Relaxed structures: amorphous Ge37Ga20S30Te13

A learned potential made each cell by melting and quenching, and DFT then relaxed it at 0 K.

A cell of the glass, with its volume free (20 Ga, 37 Ge, 30 S and 13 Te atoms), relaxed in r2SCAN+rVV10:
100
Lattice="13.531 0 0 0 13.531 0 0 0 13.531" pbc="T T T"
Ge 1.841 7.375 0.018
Ge 2.219 2.41 0.136
Te 7.109 10.091 0.402
Ge 11.545 10.383 0.528
S 4.053 12.424 0.554
Ge 11.098 6.83 0.685
S 0.038 0.283 0.896
Ga 3.475 5.722 0.869
Ge 8.786 6.209 0.955
Ga 4.806 9.074 1.145
Ga 7.555 0.363 1.268
Ge 0.336 10.702 1.251
Ga 11.414 0.259 1.374
S 5.425 6.877 1.457
Ga 3.54 0.841 1.59
Te 9.61 2.174 1.658
Ge 0.706 8.35 1.919
Ge 1.08 3.398 2.203
Ge 8.015 11.605 2.332
S 5.785 1.342 2.4
Ge 12.356 7.055 2.74
Ge 10.331 10.528 2.709
S 3.555 10.073 2.889
Te 3.097 4.73 3.206
Ge 12.832 4.682 3.347
Ge 8.669 5.551 3.283
Ge 2.031 0.117 3.405
Ga 0.4 11.829 3.359
Ge 10.496 3.952 3.593
Te 11.428 12.695 3.776
S 0.716 1.903 3.933
Ge 2.089 8.521 4.039
Ge 11.073 8.661 4.11
Te 6.732 4.223 4.272
S 6.608 11.602 4.295
Ga 6.385 0.398 4.436
Ge 9.244 7.317 4.877
Ge 4.475 10.813 4.935
S 0.873 10.245 5.129
S 7.485 8.571 5.455
Ge 3.147 13.032 5.478
Te 8.691 0.833 5.628
Ga 0.34 3.997 5.564
S 4.794 1.016 5.951
Ge 10.091 3.793 6.022
S 0.781 6.432 6.048
S 4.666 6.543 6.035
Ge 3.645 8.62 6.054
Ge 12.448 9.275 6.073
S 2.439 3.536 6.649
Ge 7.729 3.362 6.682
S 11.712 11.273 6.691
Ge 10.279 6.142 6.767
Te 12.116 2.521 7.093
Ga 2.684 5.742 7.144
Ga 6.677 7.301 7.124
Te 1.44 13.346 7.406
S 8.367 11.217 7.46
Ga 12.473 7.191 7.625
S 8.244 5.853 7.894
Ge 7.879 13.434 7.982
Ga 5.448 0.147 8.073
S 4.712 11.516 8.278
Ga 2.305 2.047 8.503
Ga 3.539 8.692 8.543
Ga 10.455 10.736 8.475
Te 1.199 9.923 8.95
Ga 6.657 10.567 8.87
S 10.414 8.591 9.045
S 5.883 8.382 9.078
Ge 12.642 4.176 9.25
S 2.759 6.536 9.27
Ga 0.507 7.375 9.507
Te 4.592 1.897 9.745
S 11.79 12.231 9.773
S 8.736 2.635 9.911
S 0.79 2.773 10.078
Ge 7.259 4.566 10.28
Ge 8.465 0.15 10.47
S 7.81 11.287 10.723
Ge 10.742 3.49 11.015
S 9.29 5.894 11
Ge 9.198 8.335 11.051
Ge 13.388 10.979 11.115
S 1.485 12.733 11.338
Ga 10.654 13.295 11.409
Ge 13.513 7.333 11.902
S 11.75 1.608 12.087
Ge 5.796 11.881 12.13
Ga 0.573 1.186 12.281
Te 3.412 4.238 12.311
Te 3.404 9.257 12.433
S 6.941 0.425 12.537
Ge 11.341 8.503 12.483
S 6.909 4.054 12.676
Te 12.655 5.031 12.919
Ge 6.791 6.554 12.926
Ge 9.209 4.305 12.951
Ga 2.117 11.531 13.28
S 10.295 12.264 13.452

A cell of the glass, with its volume free (20 Ga, 37 Ge, 30 S and 13 Te atoms), relaxed in r2SCAN+rVV10:
100
Lattice="13.5321 0 0 0 13.5321 0 0 0 13.5321" pbc="T T T"
S 2.989 4.231 0.145
S 2.149 7.652 0.334
Te 9.198 10.451 0.429
S 9.677 3.908 0.465
Ga 0.035 6.684 0.584
Ga 12.941 12.357 0.628
Te 1.336 0.625 0.746
S 11.268 0.461 1.083
Te 7.49 0.389 1.191
Ge 4.41 2.758 1.159
Ga 9.949 6.204 1.194
Te 5.373 9.69 1.219
Ge 3.077 11.889 1.204
S 6.251 4.063 1.659
Ge 5.493 6.326 1.674
S 12.869 10.593 2.045
Ga 6.218 11.885 2.305
Ga 2.129 4.762 2.405
Ge 13.305 3.93 2.716
Te 12.14 6.442 2.747
Te 7.881 6.918 2.654
Ga 1.523 10.617 2.717
Ga 9.676 11.158 2.963
S 4.287 12.856 3.043
Ge 10.606 13.438 3.216
Te 3.078 2.432 3.345
Ge 3.725 6.35 3.409
Ge 2.679 8.552 3.716
S 7.577 11.589 4.081
S 9.998 3.445 4.493
Te 10.156 9.153 4.507
S 12.299 0.455 4.628
Ge 9.087 1.384 4.555
Ge 7.356 9.129 4.579
Te 6.517 2.08 4.655
S 1.45 11.839 4.774
Ga 3.734 11.702 5.009
S 0.166 3.929 5.069
Ge 7.114 4.775 5.17
S 4.219 9.48 5.229
Ga 11.905 2.621 5.387
Ge 4.562 5.341 5.481
Ge 1.659 8.192 5.918
S 4.966 12.814 6.482
Ga 0.824 10.433 6.561
Ge 9.538 10.864 6.578
Ge 3.022 3.57 6.68
Ge 9.477 13.503 6.65
Te 1.955 0.954 7.126
Ge 0.205 6.43 7.063
S 10.734 6.419 7.118
Ga 3.316 6.695 7.208
Ge 7.847 9.066 7.235
Ge 11.96 10.755 7.189
Ga 6.746 2.269 7.276
S 7.603 4.435 7.567
S 11.105 2.713 7.69
Ga 9.835 4.543 8.005
Ge 11.501 13.011 8.035
S 7.825 0.496 8.115
S 1.823 5.033 8.147
S 4.792 3.115 8.279
Ga 4.43 11.644 8.339
Ge 9.741 7.947 8.509
Ge 5.867 9.65 8.704
Ge 2.031 11.096 8.674
Ge 13.425 0.848 8.78
S 11.73 9.272 8.994
Ga 3.617 1.383 9.191
Ge 0.096 7.805 9.173
Ge 3.986 7.953 9.214
Ge 12.69 3.07 9.475
S 10.22 12.329 9.767
S 5.121 13.31 9.894
Ge 2.003 9.107 10.094
Ge 0.838 12.652 10.207
S 9.522 4.64 10.39
Ge 6.744 6.836 10.484
Ge 9.395 0.733 10.74
Ga 9.893 6.941 10.772
S 4.454 6.336 10.9
S 2.566 2.298 10.958
Ge 12.383 6.826 11.033
Te 6.947 9.634 11.066
S 11.606 1.733 11.284
S 6.562 2.667 11.736
Te 12.782 11.33 11.735
Ge 2.204 0.281 11.855
Ga 10.904 3.744 12.05
Ge 4.414 12.787 12.111
Te 13.393 4.734 12.284
Ge 4.622 10.301 12.295
S 7.512 6.354 12.619
Ge 1.915 9.815 12.552
S 12.516 8.322 12.807
Ge 10.189 8.039 13.04
Ga 9.631 13.065 13.039
Ge 5.587 1.193 13.127
Ga 7.477 4.163 13.154
Ga 3.972 6.333 13.206

A cell of the glass, with its volume free (20 Ga, 37 Ge, 30 S and 13 Te atoms), relaxed in r2SCAN+rVV10:
100
Lattice="13.5483 0 0 0 13.5483 0 0 0 13.5483" pbc="T T T"
S 12.1 5.375 0.059
S 10.729 11.044 0.289
S 2.383 4.62 0.368
Ga 0.703 6.264 0.785
Ga 6.497 9.28 1.136
S 7.486 0.077 1.246
Ge 12.018 12.785 1.191
S 4.916 7.215 1.315
Ga 6.126 2.043 1.397
Ga 9.62 2.703 1.606
S 8.636 5.984 1.67
Ge 11.422 4.3 2.028
Ge 8.598 8.345 2.121
Ge 11.135 8.43 2.136
Te 3.77 1.502 2.294
Ge 3.343 4.071 2.472
Ge 10.834 0.898 2.58
Te 13.168 2.387 2.572
Te 5.024 10.78 2.724
S 7.671 2.766 2.902
Ge 5.213 5.683 3.031
Ge 0.397 6.528 3.182
Ga 7.062 12.337 3.209
Ge 11.563 6.332 3.305
S 9.117 11.255 3.432
Ge 13.094 12.109 3.37
Ga 7.562 5.009 3.483
S 1.78 12.128 3.655
Ge 12.307 9.779 3.887
Te 1.196 8.824 4.001
Ge 1.918 4.981 4.22
Te 7.49 8.04 4.527
Ge 9.915 0.27 4.93
Te 3.782 6.687 4.969
Ge 12.397 0.048 5.229
Te 6.514 0.049 5.422
Ge 8.77 10.205 5.438
Ge 10.685 6.437 5.541
Ge 4.971 9.599 5.45
Ge 8.535 5.138 5.717
Ge 10.925 8.94 5.815
Ga 1.821 12.285 5.917
S 5.278 3.335 6.032
Ge 0.359 1.781 6.254
Ge 0.995 4.142 6.263
S 2.5 0.892 6.368
Te 9.436 2.678 6.378
Ge 6.721 11.191 6.426
Ge 12.526 5.414 6.83
S 13.185 12.012 6.779
S 3.229 10.806 6.877
Ge 6.29 5.255 7.029
S 11.817 9.215 7.937
Ge 11.264 3.682 7.97
S 5.015 8.422 7.976
Ge 4.565 2.919 8.126
Ge 2.653 4.532 8.161
S 9.949 12.133 8.194
Ge 12.65 1.754 8.364
Ga 3.472 6.837 8.431
Ga 12.997 7.147 8.41
S 8.416 7.486 8.419
Ga 3.587 0.664 8.501
Ge 4.345 11.856 8.642
Ga 11.953 13.015 8.679
S 1.474 8.151 8.762
Ge 6.779 11.283 8.871
Ge 8.214 13.447 9.077
Te 6.928 3.61 9.249
Ga 10.243 8.431 9.427
Ge 6.66 8.847 9.704
Ge 10.502 4.794 10.025
Ga 8.24 5.773 10.019
Ge 0.556 2.486 10.109
S 1.41 4.554 10.112
S 2.092 0.901 10.313
S 11.69 6.779 10.321
Te 2.635 11.029 10.551
S 12.531 12.138 10.84
Ga 2.16 8.47 10.965
S 9.37 9.681 11.042
Te 4.354 7.022 11.125
S 8.915 13.287 11.522
Ga 10.423 11.578 11.578
Te 5.164 0.285 11.682
S 7.81 6.772 11.985
Ga 11.309 3.798 12.083
S 13.143 2.278 12.209
S 6.398 10.362 12.648
Ga 13.213 13.475 12.681
Ga 7.137 12.519 12.791
Ge 2.897 1.482 12.885
S 9.218 3.055 12.898
Ge 3.871 11.686 12.88
Ge 11.514 8.775 13.18
S 5.913 3.798 13.293
Ga 7.919 4.979 13.259
Ga 4.379 5.612 13.282
Te 0.889 8.672 13.255
S 1.766 13.101 13.536

A cell of the glass, with its volume free (20 Ga, 37 Ge, 30 S and 13 Te atoms), relaxed in r2SCAN+rVV10:
100
Lattice="13.5413 0 0 0 13.5413 0 0 0 13.5413" pbc="T T T"
Ge 3.164 0.062 0.177
Ge 0.879 8.998 0.303
Te 10.593 11.988 0.371
Ge 8.227 9.04 0.909
S 6.298 11.876 0.905
Ge 0.914 6.601 1.097
S 6.519 7.361 1.09
S 6.425 1.756 1.393
S 0.241 2.551 1.454
Ge 10.809 5.608 1.648
Ge 12.916 12.439 1.576
Ge 10.136 1.69 1.735
Ge 4.181 4.177 1.707
Ga 4.549 8.466 1.676
Ge 6.724 3.978 1.796
Ge 3.185 6.441 2.08
Ge 10.045 7.904 2.172
Ge 0.293 10.274 2.28
Ge 9.254 3.885 2.414
S 2.985 13.257 2.487
Ga 12.373 1.169 2.638
Ge 8.806 11.407 2.735
Ge 5.213 12.444 2.785
Ge 12.938 5.889 2.965
S 8.844 0.331 3.255
Ga 11.952 9.07 3.31
Ge 6.555 0.948 3.487
S 3.666 2.958 3.575
Ge 4.576 10.176 3.564
Ga 2.235 11.106 3.561
S 8.683 7.449 4.079
S 0.058 4.124 4.176
S 2.983 6.565 4.29
S 10.231 4.084 4.494
Ga 2.221 4.497 4.601
S 12.657 7.354 4.626
Te 10.746 10.975 4.75
S 12.372 0.914 4.896
Te 6.802 10.788 4.946
Ga 5.589 2.704 5.142
S 6.418 4.936 5.094
S 0.954 11.983 5.326
Ga 8.686 5.491 5.353
Ga 8.901 9.254 5.508
Ge 1.671 0.76 5.577
Ga 10.845 2.251 5.839
S 3.154 9.187 6.271
S 3.903 0.077 6.59
S 2.584 3.916 6.801
Te 8.69 1.278 6.859
Ga 1.474 10.438 6.944
S 5.871 7.916 6.982
Ga 6.556 5.784 7.291
Ge 4.456 2.303 7.354
S 8.797 5.789 7.526
Te 12.881 9.119 7.716
S 9.311 9.094 7.791
S 0.791 0.828 7.862
Te 11.83 3.817 7.878
Ge 9.271 11.615 7.894
Ga 0.836 3.109 8.049
Ge 4.05 8.984 8.348
Ge 0.383 6.651 8.369
Te 6.469 11.573 8.449
Ga 7.16 9.001 8.501
Ga 2.771 13.41 8.582
S 2.183 11.217 9.046
Ge 9.9 2.125 9.07
S 5.599 5.046 9.212
Ge 6.477 2.734 9.29
S 2.412 7.387 9.412
S 12.341 12.579 9.485
Ga 0.002 10.709 9.795
S 8.526 3.67 9.933
S 2.141 3.576 9.971
Ga 3.486 5.502 10.051
Ge 10.305 11.87 10.195
S 3.856 0.546 10.397
Ge 13.078 6.976 10.787
Ga 5.473 12.422 10.77
Ga 9.846 0.596 11.044
Te 10.438 6.308 10.971
Te 6.898 8.614 11.101
Ge 5.737 2.611 11.711
Ge 13.163 9.271 11.742
Te 7.329 0.479 11.915
Ge 10.872 10.191 11.949
Ge 1.537 3.369 12.181
S 3.918 5.785 12.283
Ge 9.284 8.354 12.318
Ga 6.062 6.485 12.483
Ge 0.211 5.397 12.618
Ge 10.761 2.139 12.792
Te 7.571 4.331 12.834
Te 0.707 12.901 12.819
Ge 13.274 1.835 12.901
Ge 11.359 4.686 12.948
Te 3.4 9.322 12.935
Ga 4.594 11.715 12.911
Ge 3.688 2.573 13.311

A cell of the glass, with its volume free (20 Ga, 37 Ge, 30 S and 13 Te atoms), relaxed in r2SCAN+rVV10:
100
Lattice="13.5236 0 0 0 13.5236 0 0 0 13.5236" pbc="T T T"
Ga 6.741 13.489 0.007
Ge 1.156 3.788 0.252
Ge 7.215 10.018 0.355
S 5.46 11.594 0.383
S 8.974 13.333 0.397
Te 3.33 5.338 0.7
Te 10.776 5.406 0.76
Ga 1.307 13.487 0.822
S 5.477 1.76 0.89
S 1.679 8.978 0.995
Ge 13.3 5.402 1.616
S 1.452 2.072 1.819
Ge 7.351 2.935 1.816
Ge 10.773 10.079 2.011
Ga 11.653 12.439 2.11
S 8.135 7.372 2.516
Ge 0.415 7.818 2.486
Ge 8.379 9.704 2.565
S 11.147 1.2 2.686
Ga 5.082 12.224 2.734
Te 0.809 11.907 2.903
S 7.272 12.764 2.883
Ga 9.884 6.063 3.229
Ga 13.176 2.089 3.294
Ge 5.959 6.992 3.456
S 12.841 4.346 3.62
S 3.951 0.566 3.761
Ge 7.605 1.266 3.77
Ge 12.297 9.283 3.824
Te 4.227 10.082 3.776
Te 6.517 4.35 4.043
Ge 9.222 4.048 4.449
Te 2.165 7.089 4.378
S 11.403 7.225 4.537
Ge 1.565 4.368 4.693
Ge 9.915 1.489 4.798
Ge 7.551 10.719 4.751
Ga 1.936 13.37 4.787
Te 10.068 11.714 5.063
Ge 5.618 1.022 5.324
S 0.599 1.602 5.287
S 6.221 7.612 5.809
Ge 0.115 10.752 5.942
Ga 3.983 10.975 6.231
Ge 8.156 8.816 6.306
Ge 10.127 7.342 6.482
Ge 1.284 8.532 6.481
Ge 9.856 4.922 6.673
S 2.079 12.188 6.73
Ge 0.34 4.593 6.869
S 4.067 4.726 6.934
Ge 11.83 0.897 7.003
Te 5.97 12.527 7.009
Ga 4.897 2.557 7.136
S 3.429 8.915 7.27
Ge 11.722 3.49 7.501
Ga 5.823 6.117 7.497
Ge 9.825 11.334 7.642
Ge 0.177 6.81 7.87
Ge 12.07 10.328 8.02
Ge 7.902 4.982 8.107
S 3.013 1.706 8.192
Te 7.371 2.417 8.256
Ga 2.177 3.841 8.274
Ge 11.587 7.915 8.341
S 9.873 0.006 8.357
Ge 7.622 10.249 8.368
S 13.04 0.996 9.307
S 5.307 7.2 9.478
Ga 3.871 9.025 9.572
Ga 1.747 0.659 10.006
Te 11.92 4.088 10.066
Ga 0.947 6.378 10.125
Ga 10.745 6.421 10.131
S 8.473 5.737 10.224
S 12.093 11.069 10.212
Te 4.607 11.338 10.247
Ga 11.319 13.259 10.168
S 8.715 9.128 10.314
S 2.56 4.691 10.408
Ga 7.116 7.569 10.825
Ga 7.452 2.324 10.931
S 2.095 8.361 10.869
S 7.038 0.059 11.169
Ge 2.222 12.047 11.186
S 6.049 4.026 11.586
Ge 2.157 2.659 11.654
Ge 9.277 12.905 11.724
S 9.241 2.805 12.155
Ge 9.002 10.466 12.172
Ge 13.48 10.71 12.211
S 13.514 6.433 12.298
Ge 11.283 7.3 12.418
Ga 4.35 3.096 12.769
Ga 2.065 7.399 12.99
S 3.041 13.327 12.986
Te 5.924 7.877 13.098
Ge 11.213 9.682 13.135
Te 12.542 13.195 13.118
Ge 8.02 4.469 13.157

A cell of the glass, with its volume free (20 Ga, 37 Ge, 30 S and 13 Te atoms), relaxed in r2SCAN+rVV10:
100
Lattice="13.5722 0 0 0 13.5722 0 0 0 13.5722" pbc="T T T"
Ge 5.062 2.301 0.001
Ge 4.459 12.043 0.046
Ga 9.023 11.448 0.194
Ga 1.671 0.941 0.35
Ga 8.717 2.911 0.503
Ge 11.873 9.061 0.482
S 1.797 10.175 0.617
S 3.545 3.76 1.142
S 6.545 6.183 1.055
Ga 4.253 5.924 1.175
Ge 10.744 12.905 1.187
Ge 7.035 1.282 1.315
S 5.75 9.606 1.458
Te 9.803 7.921 1.843
Ga 8.083 10.126 1.988
Ge 13.525 10.183 1.964
S 10.143 3.779 2.064
Ga 4.074 12.735 2.502
S 2.205 0.687 2.587
S 3.127 7.377 2.592
Ge 12.94 12.587 2.575
S 9.222 0.187 2.694
Ga 3.075 2.761 3.184
Ge 5.957 0.482 3.421
Ga 4.593 9.102 3.449
Ga 10.203 2.038 3.588
Te 0.947 4.126 3.841
Ge 9.118 5.064 3.894
Ge 0.018 8.717 4.042
S 3.302 11.04 4.008
Ga 11.312 7.773 4.058
S 7.47 10.992 4.098
S 5.117 2.547 4.225
Ge 1.607 6.75 4.244
S 12.273 1.736 4.271
S 11.404 5.475 4.421
S 11.889 11.675 4.468
Ge 7.945 13.284 4.867
S 8.754 2.936 5.199
Te 5.69 5.8 5.263
Ge 5.592 8.358 5.529
S 9.833 8.549 5.741
Ga 12.397 13.504 5.679
Ga 7.71 9.504 5.856
S 2.851 0.379 6.063
Ge 3.659 11.758 6.319
Ga 4.7 1.794 6.418
Ge 13.466 9.584 6.44
Ge 0.579 3.34 6.463
Ge 2.526 6.533 6.478
Ge 11.92 4.76 6.743
S 6.554 0.659 6.956
Ge 0.713 0.922 6.989
Ge 10.165 2.73 7.158
Ge 3.765 8.474 7.217
Ge 10.921 10.062 7.265
Te 10.276 13.562 7.295
Te 0.052 7.13 7.429
Ga 2.413 4.412 7.637
Ge 2.097 10.329 7.611
Ga 5.78 5.449 7.843
Ge 9.99 6.163 7.843
Ga 5.652 12.316 7.785
S 4.477 3.394 8.039
Te 7.735 10.761 8.231
S 9.954 8.298 8.84
Ge 7.908 5.379 9.032
S 4.722 7.285 8.957
Te 8.466 2.826 9.332
S 11.502 4.989 9.437
Ge 0.813 0.973 9.517
S 4.609 12.998 9.675
Ge 5.832 9.334 9.818
S 12.161 1.559 10.033
Te 1.711 5.079 10.041
Ge 10.341 13.546 10.04
Ge 2.176 10.638 10.13
Te 11.838 11.252 10.306
Ge 12.877 6.839 10.452
S 1.479 8.57 10.667
Ga 0.653 12.421 10.748
Ge 2.333 2.646 10.813
Ge 10.522 7.811 11.027
Ge 4.441 11.1 10.955
Ge 10.3 3.927 11.151
Ge 8.802 5.986 11.24
Te 5.474 3.78 11.506
S 7.094 8.603 11.607
Ge 10.389 9.983 12.229
Ga 12.428 1.513 12.32
S 3.632 0.616 12.762
S 3.739 7.033 12.788
Ge 7.464 4.78 12.893
Ga 1.7 8.314 12.912
Te 6.984 13.016 12.955
S 0.075 13.104 12.976
Te 0.659 3.189 13.066
S 10.393 1.187 13.272
Ga 5.755 8.044 13.308
Te 13.186 6.784 13.496
